Relaxed crystal structures

YSe (Fm-3m), relaxed in PBE:
{"group": "Fm-3m", "cell": {"a": 5.77}, "sites": [["Y", "4a", 0, 0, 0], ["Se", "4b", 0.5, 0.5, 0.5]]}

Y3Se4 (I-43d), relaxed in PBE:
{"group": "I-43d", "cell": {"a": 8.699}, "sites": [["Y", "12a", 0.375, 0, 0.25], ["Se", "16c", 0.0712, 0.0712, 0.0712]]}

CaY2Se4 (I-42d), relaxed in PBE:
{"group": "I-42d", "cell": {"a": 8.767, "c": 8.797}, "sites": [["Ca", "4a", 0, 0, 0], ["Y", "8d", 0.6238, 0.25, 0.125], ["Se", "16e", 0.9288, 0.179, 0.3103]]}

Y2SeS (R-3m), relaxed in PBE:
{"group": "R-3m", "cell": {"a": 3.983, "c": 19.773}, "sites": [["S", "3a", 0, 0, 0], ["Se", "3b", 0, 0, 0.5], ["Y", "6c", 0, 0, 0.2592]]}

YScSeS (R3m), relaxed in PBE:
{"group": "R3m", "cell": {"a": 3.88, "c": 19.227}, "sites": [["S", "3a", 0, 0, 0], ["Se", "3a", 0, 0, 0.4896], ["Y", "3a", 0, 0, 0.2535], ["Sc", "3a", 0, 0, 0.734]]}

Y2Se3 (Fddd), relaxed in PBE:
{"group": "Fddd", "origin": 2, "cell": {"a": 11.556, "b": 8.259, "c": 24.56}, "sites": [["Y", "16g", 0.125, 0.125, 0.041], ["Y", "16g", 0.125, 0.125, 0.3779], ["Se", "16f", 0.125, 0.3662, 0.125], ["Se", "32h", 0.1217, 0.3836, 0.4558]]}

YTiBSe (P63mc), relaxed in PBE:
{"group": "P6_3mc", "cell": {"a": 3.602, "c": 12.724}, "sites": [["B", "2a", 0, 0, 0], ["Y", "2b", "1/3", "2/3", 0.1218], ["Se", "2b", "1/3", "2/3", 0.7823], ["Ti", "2b", "1/3", "2/3", 0.4156]]}

YZrBSe (P63mc), relaxed in PBE:
{"group": "P6_3mc", "cell": {"a": 3.709, "c": 13.142}, "sites": [["B", "2a", 0, 0, 0], ["Y", "2b", "1/3", "2/3", 0.1162], ["Se", "2b", "1/3", "2/3", 0.7689], ["Zr", "2b", "1/3", "2/3", 0.4097]]}

YScSeS (P63mc), relaxed in PBE:
{"group": "P6_3mc", "cell": {"a": 3.829, "c": 13.128}, "sites": [["S", "2a", 0, 0, 0], ["Y", "2b", "1/3", "2/3", 0.12], ["Se", "2b", "1/3", "2/3", 0.7661], ["Sc", "2b", "1/3", "2/3", 0.3993]]}

LiYSe2 (P63mc), relaxed in PBE:
{"group": "P6_3mc", "cell": {"a": 4.044, "c": 13.209}, "sites": [["Se", "2a", 0, 0, 0], ["Y", "2b", "1/3", "2/3", 0.1267], ["Se", "2b", "1/3", "2/3", 0.7523], ["Li", "2b", "1/3", "2/3", 0.3876]]}

YScSeS (P3m1), relaxed in PBE:
{"group": "P3m1", "cell": {"a": 3.778, "c": 6.861}, "sites": [["Y", "1a", 0, 0, 0], ["S", "1b", "1/3", "2/3", 0.2572], ["Sc", "1a", 0, 0, 0.4808], ["Se", "1c", "2/3", "1/3", 0.7241]]}

YSe2 (P4/nmm), relaxed in PBE:
{"group": "P4/nmm", "origin": 2, "cell": {"a": 4.073, "c": 8.35}, "sites": [["Se", "2a", 0.75, 0.25, 0], ["Y", "2c", 0.25, 0.25, 0.2734], ["Se", "2c", 0.25, 0.25, 0.6299]]}

YB2Se (I4/mmm), relaxed in PBE:
{"group": "I4/mmm", "cell": {"a": 4.023, "c": 15.472}, "sites": [["B", "8j", 0.2006, 0.5, 0], ["Y", "4e", 0, 0, 0.117], ["Se", "4e", 0, 0, 0.3156]]}

YB2Br (I4/mmm), relaxed in PBE:
{"group": "I4/mmm", "cell": {"a": 3.97, "c": 19.528}, "sites": [["B", "8j", 0.2003, 0.5, 0], ["Y", "4e", 0, 0, 0.0855], ["Br", "4e", 0, 0, 0.3322]]}

YTiSeS (P63mc), relaxed in PBE:
{"group": "P6_3mc", "cell": {"a": 3.775, "c": 12.609}, "sites": [["S", "2a", 0, 0, 0], ["Y", "2b", "1/3", "2/3", 0.1235], ["Se", "2b", "1/3", "2/3", 0.7764], ["Ti", "2b", "1/3", "2/3", 0.4102]]}
